Relaxed point defects in V3SiC2 (P63/mmc)

Each is one defect in a periodic cell, named by the atoms that it adds and removes. Nearby atoms may have rearranged, and its site needn't be the most stable one. Unless it was free, the lattice is the bulk crystal's, which may come from another functional.

One interstitial B atom (BC36Si18V54), relaxed in PBEsol with the lattice free:
109
Lattice="4.3644 7.5594 0 4.3644 -7.5594 0 0 0 -16.8573" pbc="T T T"
C 4.366 -4.206 -15.674
C 2.913 -1.681 -15.652
C 5.818 -1.681 -15.652
C 1.453 0.839 -15.674
C 4.366 0.834 -15.652
C 7.278 0.839 -15.674
C 2.907 3.355 -15.653
C 5.824 3.355 -15.653
C 4.366 5.88 -15.653
V 4.366 -5.883 -14.602
V 2.914 -3.366 -14.583
V 5.817 -3.366 -14.583
V 1.454 -0.838 -14.583
V 4.366 -0.843 -14.574
V 7.277 -0.838 -14.583
V 2.906 1.676 -14.583
V 5.825 1.676 -14.583
V 4.366 4.197 -14.558
Si 4.366 -7.548 -12.655
Si 2.924 -5.05 -12.655
Si 5.807 -5.05 -12.655
Si 1.468 -2.516 -12.655
Si 4.366 -2.53 -12.655
Si 7.263 -2.516 -12.655
Si 2.905 0 -12.655
Si 5.826 0 -12.655
Si 4.366 2.503 -12.655
V 4.366 4.197 -10.753
V 4.366 -5.883 -10.709
V 2.914 -3.366 -10.728
V 5.817 -3.366 -10.728
V 1.454 -0.838 -10.728
V 4.366 -0.843 -10.736
V 7.277 -0.838 -10.728
V 2.906 1.676 -10.728
V 5.825 1.676 -10.728
C 2.913 -1.681 -9.658
C 5.818 -1.681 -9.658
C 4.366 0.834 -9.658
C 2.907 3.355 -9.658
C 5.824 3.355 -9.658
C 4.366 5.88 -9.658
C 4.366 -4.206 -9.637
C 1.453 0.839 -9.637
C 7.278 0.839 -9.637
V 1.457 -2.522 -8.453
V 4.366 2.516 -8.453
V 2.91 5.037 -8.453
V 4.366 -7.552 -8.417
V 2.919 -5.048 -8.417
V 5.812 -5.048 -8.417
V 4.366 -2.529 -8.441
V 2.905 0 -8.441
V 5.826 0 -8.441
C 4.366 4.197 -7.299
C 4.366 -5.883 -7.183
C 2.926 -3.37 -7.214
C 5.805 -3.37 -7.214
C 1.457 -0.826 -7.214
C 4.366 -0.843 -7.236
C 7.274 -0.826 -7.214
C 2.896 1.667 -7.214
C 5.835 1.667 -7.214
V 2.914 -1.681 -6.168
V 5.817 -1.681 -6.168
V 4.366 0.834 -6.168
V 2.939 3.373 -6.204
V 5.792 3.373 -6.204
V 4.366 5.843 -6.204
V 4.366 -4.209 -6.038
V 1.45 0.84 -6.038
V 7.281 0.84 -6.038
B 4.366 -5.883 -4.227
Si 4.366 -2.452 -4.227
Si 2.972 -0.039 -4.227
Si 5.759 -0.039 -4.227
Si 4.366 2.54 -4.227
Si 1.728 2.674 -4.227
Si 7.003 2.674 -4.227
Si 2.931 5.025 -4.227
Si 5.8 5.025 -4.227
Si 4.366 7.242 -4.227
V 4.366 -4.209 -2.415
V 1.45 0.84 -2.415
V 7.281 0.84 -2.415
V 2.914 -1.681 -2.285
V 5.817 -1.681 -2.285
V 4.366 0.834 -2.285
V 2.939 3.373 -2.249
V 5.792 3.373 -2.249
V 4.366 5.843 -2.249
C 4.366 -5.883 -1.271
C 2.926 -3.37 -1.24
C 5.805 -3.37 -1.24
C 1.457 -0.826 -1.24
C 4.366 -0.843 -1.217
C 7.274 -0.826 -1.24
C 2.896 1.667 -1.24
C 5.835 1.667 -1.24
C 4.366 4.197 -1.154
V 4.366 -7.552 -0.037
V 2.919 -5.048 -0.037
V 5.812 -5.048 -0.037
V 1.457 -2.522 0
V 4.366 -2.529 -0.013
V 2.905 0 -0.013
V 5.826 0 -0.013
V 4.366 2.516 0
V 2.91 5.037 0
